Relaxed structures from a DFT study of the threading edge (a-type) dislocation in ZnO (P63mc)

They can include metastable forms and reference structures, such as a clean host or a free molecule. Learned potentials proposed many of the starting structures, and made any amorphous part.

A clean dipole's atoms and cell (170 O and 170 Zn atoms), relaxed in r2SCAN:
340
Lattice="27.3342 0 0.0001 1.6523 28.0594 -0.0001 0 0 5.2113" pbc="T T T"
Zn 21.32 14.102 0
Zn 21.331 19.675 0.171
O 3.358 8.876 1.949
O 9.131 9.231 1.938
O 6.192 9.264 1.932
O 4.571 11.998 1.941
O 10.749 11.974 1.945
O 7.67 12.121 1.948
O 3.013 14.775 1.95
O 22.808 17.019 1.943
O 19.836 17.053 1.948
O 25.761 17.336 1.947
O 18.575 20.19 1.948
O 24.066 20.161 1.942
O 19.635 0.176 1.983
O 23.015 0.198 1.98
O 16.256 0.255 1.982
O 26.448 0.328 1.978
O 12.831 0.441 1.982
O 2.569 0.51 1.98
O 9.402 0.631 1.986
O 6.004 0.655 1.986
O 17.959 2.923 1.977
O 21.326 2.892 1.976
O 24.708 2.942 1.975
O 14.575 3.036 1.979
O 0.8 3.077 1.976
O 11.145 3.242 1.984
O 4.256 3.284 1.983
O 7.701 3.454 1.998
O 19.665 5.639 1.972
O 22.995 5.641 1.971
O 16.333 5.712 1.972
O 26.347 5.721 1.969
O 2.409 5.887 1.97
O 12.968 5.863 1.973
O 9.527 6.148 1.986
O 5.872 6.192 1.986
O 21.327 8.441 1.964
O 18.147 8.493 1.964
O 24.512 8.491 1.962
O 15.014 8.64 1.962
O 27.652 8.644 1.958
O 11.973 8.852 1.954
O 19.774 11.306 1.96
O 22.875 11.301 1.959
O 25.947 11.449 1.956
O 16.707 11.458 1.958
O 1.623 11.696 1.951
O 13.696 11.686 1.955
O 21.32 14.128 1.953
O 24.363 14.245 1.95
O 18.284 14.266 1.953
O 15.291 14.524 1.954
O 27.355 14.519 1.95
O 12.3 14.763 1.953
O 6.097 14.923 1.954
O 9.231 14.918 1.955
O 16.879 17.357 1.951
O 1.436 17.572 1.954
O 13.87 17.572 1.957
O 4.52 17.719 1.958
O 10.796 17.715 1.96
O 7.66 17.766 1.96
O 21.34 19.998 2.005
O 15.562 20.368 1.955
O 27.066 20.352 1.951
O 2.858 20.479 1.958
O 6.051 20.548 1.962
O 12.444 20.486 1.961
O 9.261 20.55 1.963
O 21.282 22.737 1.998
O 17.788 22.926 1.981
O 24.784 22.883 1.98
O 14.362 23.133 1.974
O 28.241 23.09 1.971
O 4.298 23.227 1.971
O 10.999 23.25 1.973
O 7.654 23.281 1.972
O 19.6 25.53 1.988
O 22.974 25.506 1.987
O 26.411 25.642 1.98
O 16.168 25.712 1.982
O 2.533 25.826 1.976
O 12.741 25.904 1.98
O 5.957 25.962 1.978
O 9.349 25.988 1.98
Zn 23.057 21.82 2.541
Zn 19.496 21.883 2.549
Zn 16.242 2.139 2.596
Zn 19.635 2.055 2.597
Zn 23.027 2.08 2.595
Zn 26.451 2.21 2.595
Zn 12.815 2.328 2.596
Zn 2.571 2.396 2.595
Zn 6.013 2.55 2.598
Zn 9.379 2.526 2.598
Zn 17.983 4.795 2.597
Zn 21.331 4.764 2.597
Zn 24.688 4.816 2.595
Zn 14.619 4.911 2.595
Zn 0.745 4.951 2.593
Zn 11.196 5.117 2.598
Zn 4.193 5.158 2.598
Zn 7.695 5.361 2.602
Zn 19.722 7.503 2.601
Zn 22.934 7.506 2.6
Zn 16.535 7.569 2.601
Zn 26.129 7.577 2.598
Zn 1.923 7.707 2.594
Zn 13.416 7.69 2.597
Zn 4.933 7.9 2.593
Zn 10.397 7.872 2.595
Zn 18.191 10.347 2.602
Zn 21.323 10.295 2.603
Zn 24.46 10.346 2.6
Zn 15.119 10.494 2.597
Zn 27.54 10.497 2.595
Zn 3.213 10.725 2.585
Zn 12.111 10.704 2.588
Zn 6.153 11.091 2.601
Zn 9.169 11.063 2.604
Zn 19.757 13.15 2.6
Zn 22.881 13.145 2.599
Zn 16.696 13.309 2.594
Zn 25.956 13.299 2.592
Zn 13.704 13.543 2.589
Zn 1.614 13.551 2.586
Zn 4.603 13.838 2.596
Zn 10.714 13.816 2.598
Zn 7.662 13.957 2.604
Zn 21.313 15.956 2.601
Zn 18.247 16.107 2.591
Zn 24.399 16.083 2.589
Zn 15.291 16.381 2.59
Zn 27.355 16.375 2.587
Zn 3.027 16.626 2.594
Zn 12.284 16.614 2.596
Zn 6.104 16.772 2.601
Zn 9.213 16.766 2.602
Zn 22.783 18.837 2.597
Zn 19.87 18.877 2.603
Zn 17 19.213 2.589
Zn 25.638 19.19 2.586
Zn 1.333 19.43 2.59
Zn 13.966 19.43 2.592
Zn 4.472 19.577 2.593
Zn 7.656 19.625 2.596
Zn 10.836 19.573 2.596
Zn 16.031 22.191 2.57
Zn 26.554 22.166 2.564
Zn 2.63 22.335 2.58
Zn 12.655 22.342 2.585
Zn 5.987 22.413 2.589
Zn 9.319 22.415 2.591
Zn 21.283 24.622 2.591
Zn 17.842 24.798 2.588
Zn 24.723 24.751 2.587
Zn 14.41 25.006 2.591
Zn 28.181 24.961 2.588
Zn 4.275 25.101 2.591
Zn 11.025 25.122 2.595
Zn 7.658 25.154 2.595
Zn 19.581 27.419 2.595
Zn 22.981 27.393 2.595
Zn 26.413 27.525 2.593
Zn 16.154 27.599 2.594
Zn 2.535 27.707 2.593
Zn 5.97 27.845 2.595
Zn 12.727 27.789 2.595
Zn 9.349 27.87 2.599
Zn 7.651 8.386 2.777
O 4.916 7.898 4.548
O 6.173 11.04 4.548
O 24.41 16.063 4.548
O 19.851 18.828 4.545
O 22.79 18.796 4.538
O 19.635 2.07 4.585
O 23.027 2.098 4.583
O 16.242 2.155 4.586
O 26.45 2.234 4.582
O 12.815 2.346 4.587
O 2.571 2.418 4.585
O 9.383 2.529 4.593
O 6.009 2.552 4.593
O 17.985 4.809 4.578
O 21.33 4.779 4.578
O 24.685 4.833 4.576
O 14.621 4.925 4.579
O 0.742 4.97 4.576
O 11.194 5.133 4.586
O 4.198 5.176 4.585
O 7.699 5.322 4.604
O 19.722 7.508 4.569
O 22.932 7.512 4.568
O 16.538 7.571 4.567
O 26.125 7.582 4.563
O 1.917 7.709 4.556
O 13.42 7.69 4.561
O 10.406 7.869 4.553
O 7.641 8.061 4.61
O 18.186 10.342 4.566
O 21.322 10.294 4.566
O 24.462 10.342 4.564
O 15.111 10.485 4.563
O 27.546 10.489 4.56
O 3.22 10.725 4.552
O 12.102 10.7 4.556
O 9.145 11.006 4.553
O 19.751 13.141 4.561
O 22.885 13.137 4.56
O 16.681 13.293 4.559
O 25.968 13.286 4.556
O 1.626 13.543 4.556
O 13.69 13.532 4.559
O 4.619 13.817 4.555
O 10.697 13.792 4.558
O 7.661 13.932 4.558
O 21.312 15.938 4.555
O 18.233 16.084 4.551
O 15.286 16.37 4.56
O 27.358 16.367 4.557
O 3.035 16.612 4.561
O 12.275 16.599 4.564
O 6.107 16.759 4.564
O 9.208 16.753 4.565
O 17.009 19.205 4.56
O 25.624 19.186 4.555
O 1.33 19.418 4.564
O 13.968 19.417 4.567
O 4.471 19.57 4.568
O 7.655 19.619 4.57
O 10.835 19.564 4.57
O 19.456 21.91 4.592
O 23.11 21.867 4.591
O 16.015 22.194 4.579
O 26.574 22.174 4.576
O 2.636 22.34 4.575
O 12.65 22.345 4.578
O 5.988 22.419 4.576
O 9.318 22.42 4.577
O 21.282 24.605 4.604
O 17.838 24.816 4.59
O 24.728 24.775 4.589
O 14.409 25.022 4.584
O 28.184 24.983 4.582
O 4.275 25.118 4.581
O 11.024 25.135 4.583
O 7.658 25.168 4.582
O 19.581 27.428 4.592
O 22.98 27.404 4.592
O 26.414 27.55 4.585
O 16.152 27.618 4.588
O 2.535 27.733 4.584
O 12.727 27.804 4.588
O 5.968 27.861 4.586
O 9.349 27.883 4.588
Zn 5.923 6.239 5.148
Zn 19.634 0.189 5.205
Zn 23.014 0.215 5.201
Zn 16.256 0.269 5.201
Zn 26.448 0.353 5.199
Zn 2.571 0.535 5.199
Zn 12.83 0.46 5.2
Zn 9.403 0.64 5.201
Zn 6.002 0.666 5.201
Zn 17.959 2.936 5.2
Zn 21.325 2.906 5.2
Zn 24.708 2.96 5.197
Zn 0.802 3.099 5.194
Zn 14.573 3.051 5.196
Zn 4.261 3.308 5.193
Zn 11.141 3.261 5.194
Zn 7.7 3.437 5.197
Zn 19.664 5.643 5.196
Zn 22.996 5.647 5.195
Zn 16.327 5.715 5.19
Zn 26.353 5.726 5.186
Zn 2.428 5.894 5.169
Zn 12.951 5.867 5.175
Zn 9.486 6.176 5.154
Zn 21.327 8.435 5.202
Zn 18.147 8.485 5.202
Zn 24.511 8.484 5.199
Zn 15.016 8.627 5.198
Zn 27.65 8.632 5.195
Zn 11.982 8.844 5.194
Zn 3.344 8.872 5.191
Zn 6.199 9.223 5.203
Zn 9.111 9.182 5.208
Zn 19.769 11.292 5.208
Zn 22.878 11.288 5.207
Zn 16.698 11.443 5.202
Zn 25.955 11.436 5.201
Zn 1.627 11.687 5.193
Zn 13.69 11.675 5.196
Zn 4.583 11.978 5.194
Zn 10.734 11.951 5.196
Zn 7.669 12.103 5.206
Zn 18.267 14.242 5.204
Zn 24.379 14.223 5.202
Zn 15.277 14.513 5.195
Zn 27.368 14.511 5.192
Zn 12.286 14.748 5.199
Zn 3.026 14.763 5.197
Zn 6.101 14.915 5.204
Zn 9.225 14.909 5.205
Zn 19.813 16.996 5.21
Zn 22.829 16.97 5.207
Zn 25.768 17.336 5.191
Zn 16.87 17.353 5.194
Zn 1.442 17.564 5.2
Zn 13.863 17.562 5.203
Zn 4.522 17.715 5.206
Zn 10.792 17.71 5.207
Zn 7.659 17.764 5.208
Zn 18.584 20.186 5.202
Zn 24.049 20.161 5.198
Zn 15.566 20.367 5.203
Zn 27.059 20.354 5.2
Zn 2.854 20.483 5.203
Zn 12.447 20.488 5.206
Zn 6.049 20.554 5.206
Zn 9.261 20.556 5.207
Zn 21.287 22.699 5.207
Zn 17.786 22.941 5.204
Zn 24.789 22.901 5.203
Zn 14.364 23.147 5.201
Zn 28.239 23.109 5.199
Zn 4.296 23.244 5.201
Zn 7.653 23.295 5.203
Zn 11.001 23.263 5.203
Zn 19.604 25.533 5.203
Zn 22.97 25.509 5.204
Zn 16.168 25.73 5.202
Zn 26.412 25.664 5.201
Zn 2.532 25.85 5.2
Zn 12.742 25.92 5.201
Zn 5.956 25.98 5.201
Zn 9.349 26.003 5.202

A clean dipole's atoms and cell (170 O and 170 Zn atoms), relaxed in r2SCAN:
340
Lattice="27.5353 0 -0.0026 1.5267 28.0682 -0.0001 0 0 5.2113" pbc="T T T"
Zn 18.608 1.537 0
Zn 21.971 1.477 0.001
Zn 25.346 1.519 -0.002
Zn 1.27 1.689 0.002
Zn 15.176 1.716 0.002
Zn 4.763 1.924 0.005
Zn 11.712 1.947 0.005
Zn 8.243 2.17 0.005
Zn 6.378 4.727 0.004
Zn 10.098 4.759 0.005
Zn 14.634 21.864 0
Zn 8.148 21.978 -0.001
Zn 11.402 21.957 0
Zn 23.5 23.989 0.003
Zn 19.953 24.259 0.009
Zn 27.064 24.29 0.009
Zn 3.008 24.526 0.005
Zn 16.505 24.49 0.005
Zn 6.418 24.682 0.002
Zn 9.775 24.722 0.002
Zn 13.122 24.66 0.002
Zn 21.812 26.814 0.001
Zn 25.188 26.816 0.001
Zn 18.349 27.023 0.005
Zn 28.677 27.027 0.003
Zn 14.891 27.249 0.005
Zn 4.631 27.252 0.005
Zn 8.08 27.443 0.003
Zn 11.463 27.442 0.003
Zn 6.764 7.982 0.054
Zn 9.701 8.008 0.065
O 6.867 7.911 1.892
O 9.578 7.934 1.901
O 5.153 10.564 1.926
O 11.307 10.609 1.93
O 8.228 10.834 1.913
O 21.97 12.653 1.947
O 25.083 12.673 1.944
O 28.133 12.92 1.944
O 3.555 13.3 1.941
O 12.892 13.368 1.946
O 6.627 13.554 1.937
O 9.817 13.573 1.94
O 23.514 15.42 1.925
O 20.47 15.622 1.936
O 26.548 15.669 1.931
O 1.976 16.077 1.945
O 5.046 16.308 1.95
O 22.057 18.331 1.898
O 24.945 18.357 1.895
O 19.124 18.782 1.948
O 27.866 18.859 1.942
O 21.06 21.51 1.95
O 25.944 21.548 1.945
O 18.609 1.516 1.993
O 21.972 1.457 1.992
O 25.346 1.494 1.992
O 1.271 1.658 1.994
O 15.176 1.692 1.994
O 4.762 1.893 2
O 11.713 1.922 2
O 8.243 2.144 2.011
O 20.31 4.229 1.984
O 23.637 4.208 1.983
O 16.971 4.323 1.986
O 26.994 4.267 1.984
O 2.881 4.419 1.991
O 13.575 4.486 1.992
O 6.378 4.69 2.008
O 10.095 4.726 2.01
O 21.974 7.003 1.971
O 25.209 7.017 1.969
O 0.895 7.13 1.969
O 18.75 7.08 1.972
O 15.555 7.231 1.971
O 4.054 7.34 1.962
O 12.409 7.419 1.966
O 23.552 9.818 1.959
O 20.401 9.87 1.961
O 26.696 9.905 1.956
O 17.293 10.043 1.962
O 2.238 10.133 1.952
O 14.235 10.255 1.956
O 18.903 12.851 1.952
O 15.878 13.104 1.954
O 17.475 15.95 1.952
O 14.452 16.167 1.955
O 11.375 16.342 1.954
O 8.209 16.392 1.953
O 16.06 18.971 1.96
O 3.426 19.072 1.957
O 12.954 19.119 1.964
O 6.591 19.178 1.962
O 9.784 19.193 1.964
O 17.839 21.716 1.968
O 1.647 21.779 1.966
O 4.889 21.911 1.972
O 14.638 21.86 1.972
O 8.149 21.97 1.974
O 11.404 21.951 1.974
O 23.5 23.954 2.022
O 19.954 24.234 2.001
O 27.062 24.259 1.999
O 3.008 24.499 1.988
O 16.505 24.471 1.988
O 13.123 24.644 1.987
O 6.418 24.662 1.987
O 9.776 24.707 1.986
O 21.814 26.789 2.002
O 25.187 26.788 2.001
O 18.351 26.996 1.996
O 28.676 26.994 1.994
O 4.63 27.221 1.993
O 14.893 27.225 1.994
O 8.078 27.419 1.997
O 11.466 27.421 1.997
Zn 20.28 0.618 2.608
Zn 23.663 0.617 2.608
Zn 16.853 0.811 2.61
Zn 27.112 0.808 2.609
Zn 3.066 1.033 2.611
Zn 13.394 1.037 2.611
Zn 6.555 1.244 2.608
Zn 9.931 1.246 2.608
Zn 21.968 3.338 2.606
Zn 18.621 3.4 2.607
Zn 25.325 3.378 2.606
Zn 1.2 3.535 2.611
Zn 15.239 3.57 2.61
Zn 4.679 3.77 2.617
Zn 11.79 3.801 2.616
Zn 8.243 4.071 2.61
Zn 20.341 6.103 2.605
Zn 23.595 6.082 2.603
Zn 26.851 6.14 2.603
Zn 17.109 6.196 2.605
Zn 2.554 6.276 2.6
Zn 13.907 6.345 2.6
Zn 5.811 6.516 2.579
Zn 10.664 6.558 2.583
Zn 18.793 8.945 2.601
Zn 21.962 8.868 2.6
Zn 25.152 8.882 2.598
Zn 0.779 8.994 2.595
Zn 15.686 9.099 2.596
Zn 3.877 9.206 2.568
Zn 12.616 9.285 2.572
Zn 6.798 9.673 2.553
Zn 9.679 9.698 2.558
Zn 20.376 11.724 2.594
Zn 23.534 11.672 2.592
Zn 26.69 11.759 2.588
Zn 17.303 11.905 2.591
Zn 2.219 11.995 2.577
Zn 14.28 12.123 2.581
Zn 5.181 12.399 2.577
Zn 11.283 12.444 2.581
Zn 8.227 12.646 2.584
Zn 21.931 14.494 2.585
Zn 25.111 14.513 2.582
Zn 18.862 14.704 2.585
Zn 28.173 14.773 2.575
Zn 15.879 14.97 2.584
Zn 3.594 15.153 2.583
Zn 12.853 15.218 2.589
Zn 6.652 15.395 2.593
Zn 9.778 15.413 2.594
Zn 23.513 17.228 2.578
Zn 20.432 17.455 2.577
Zn 26.587 17.502 2.572
Zn 17.515 17.817 2.585
Zn 1.959 17.938 2.585
Zn 14.458 18.024 2.593
Zn 5.04 18.16 2.595
Zn 8.191 18.244 2.598
Zn 11.348 18.194 2.598
Zn 19.331 20.643 2.596
Zn 27.683 20.719 2.593
Zn 16.194 20.83 2.593
Zn 3.305 20.929 2.595
Zn 6.533 21.038 2.598
Zn 12.997 20.979 2.597
Zn 9.772 21.053 2.599
Zn 21.645 23.3 2.609
Zn 25.365 23.333 2.608
Zn 1.325 23.621 2.599
Zn 18.169 23.56 2.598
Zn 14.774 23.724 2.598
Zn 4.75 23.776 2.599
Zn 8.107 23.837 2.602
Zn 11.435 23.818 2.602
Zn 23.5 25.89 2.609
Zn 20.031 26.112 2.61
Zn 26.98 26.136 2.609
Zn 16.568 26.344 2.607
Zn 2.938 26.372 2.608
Zn 6.398 26.541 2.605
Zn 13.136 26.523 2.606
Zn 9.772 26.583 2.608
Zn 22.042 20.051 2.667
Zn 24.979 20.078 2.659
O 3.877 9.201 4.55
O 6.798 9.703 4.502
O 9.685 9.727 4.506
O 5.195 12.392 4.539
O 11.273 12.437 4.543
O 8.229 12.64 4.532
O 21.927 14.487 4.544
O 25.117 14.506 4.541
O 28.188 14.76 4.544
O 23.515 17.226 4.517
O 20.435 17.45 4.534
O 26.589 17.497 4.53
O 22.163 20.125 4.503
O 24.875 20.15 4.497
O 20.277 0.639 4.602
O 23.665 0.641 4.601
O 16.85 0.835 4.599
O 27.113 0.839 4.597
O 3.067 1.066 4.602
O 13.392 1.064 4.602
O 6.556 1.272 4.609
O 9.929 1.271 4.609
O 18.62 3.416 4.592
O 21.967 3.353 4.591
O 25.325 3.399 4.59
O 1.2 3.561 4.594
O 15.238 3.589 4.594
O 4.681 3.801 4.607
O 11.789 3.826 4.607
O 8.243 4.106 4.629
O 20.339 6.109 4.579
O 23.594 6.09 4.578
O 26.854 6.149 4.575
O 17.105 6.2 4.578
O 2.561 6.282 4.572
O 13.904 6.343 4.574
O 5.799 6.512 4.552
O 10.683 6.55 4.558
O 18.789 8.941 4.569
O 21.96 8.868 4.568
O 25.153 8.882 4.566
O 0.781 8.989 4.563
O 15.683 9.088 4.566
O 12.619 9.277 4.554
O 20.368 11.718 4.559
O 23.534 11.669 4.557
O 26.697 11.752 4.553
O 17.291 11.893 4.56
O 2.232 11.984 4.551
O 14.268 12.11 4.558
O 18.851 14.691 4.551
O 15.865 14.956 4.56
O 3.61 15.141 4.551
O 12.84 15.208 4.558
O 6.66 15.388 4.552
O 9.773 15.406 4.554
O 17.508 17.804 4.561
O 1.969 17.927 4.557
O 14.45 18.016 4.567
O 5.047 18.156 4.563
O 8.191 18.243 4.566
O 11.342 18.19 4.567
O 19.334 20.641 4.57
O 27.688 20.72 4.566
O 16.188 20.828 4.577
O 3.313 20.93 4.574
O 6.534 21.043 4.577
O 12.993 20.98 4.578
O 9.77 21.058 4.578
O 21.648 23.333 4.614
O 25.364 23.37 4.611
O 1.326 23.641 4.596
O 18.168 23.574 4.597
O 14.772 23.736 4.592
O 4.75 23.793 4.591
O 11.434 23.831 4.59
O 8.106 23.852 4.59
O 23.5 25.916 4.616
O 20.03 26.138 4.605
O 26.981 26.167 4.603
O 2.937 26.403 4.599
O 16.567 26.368 4.599
O 13.134 26.544 4.599
O 6.397 26.566 4.599
O 9.771 26.603 4.599
Zn 20.308 4.242 5.207
Zn 23.637 4.223 5.206
Zn 16.97 4.336 5.204
Zn 26.994 4.285 5.202
Zn 2.883 4.439 5.205
Zn 13.574 4.5 5.204
Zn 21.972 7.007 5.204
Zn 25.211 7.022 5.202
Zn 0.903 7.132 5.201
Zn 18.746 7.081 5.203
Zn 15.549 7.229 5.199
Zn 4.06 7.342 5.201
Zn 12.412 7.417 5.203
Zn 23.553 9.816 5.202
Zn 20.395 9.866 5.202
Zn 26.703 9.9 5.198
Zn 17.285 10.035 5.198
Zn 2.249 10.122 5.19
Zn 14.228 10.243 5.192
Zn 5.156 10.559 5.179
Zn 11.311 10.605 5.185
Zn 8.23 10.832 5.186
Zn 21.966 12.647 5.199
Zn 25.091 12.665 5.197
Zn 18.89 12.841 5.194
Zn 28.149 12.907 5.187
Zn 15.865 13.09 5.19
Zn 3.57 13.288 5.183
Zn 12.881 13.355 5.191
Zn 6.633 13.547 5.189
Zn 9.812 13.566 5.192
Zn 23.516 15.414 5.188
Zn 20.461 15.616 5.185
Zn 26.562 15.661 5.18
Zn 17.464 15.937 5.186
Zn 1.989 16.066 5.183
Zn 14.441 16.154 5.197
Zn 5.054 16.301 5.195
Zn 11.367 16.335 5.2
Zn 8.209 16.388 5.199
Zn 22.063 18.361 5.161
Zn 24.944 18.387 5.157
Zn 19.127 18.774 5.177
Zn 27.866 18.855 5.172
Zn 16.057 18.961 5.201
Zn 3.429 19.066 5.201
Zn 12.95 19.114 5.207
Zn 6.591 19.178 5.205
Zn 9.781 19.193 5.207
Zn 21.08 21.502 5.186
Zn 25.932 21.545 5.183
Zn 17.836 21.715 5.205
Zn 1.654 21.784 5.206
Zn 4.892 21.921 5.21
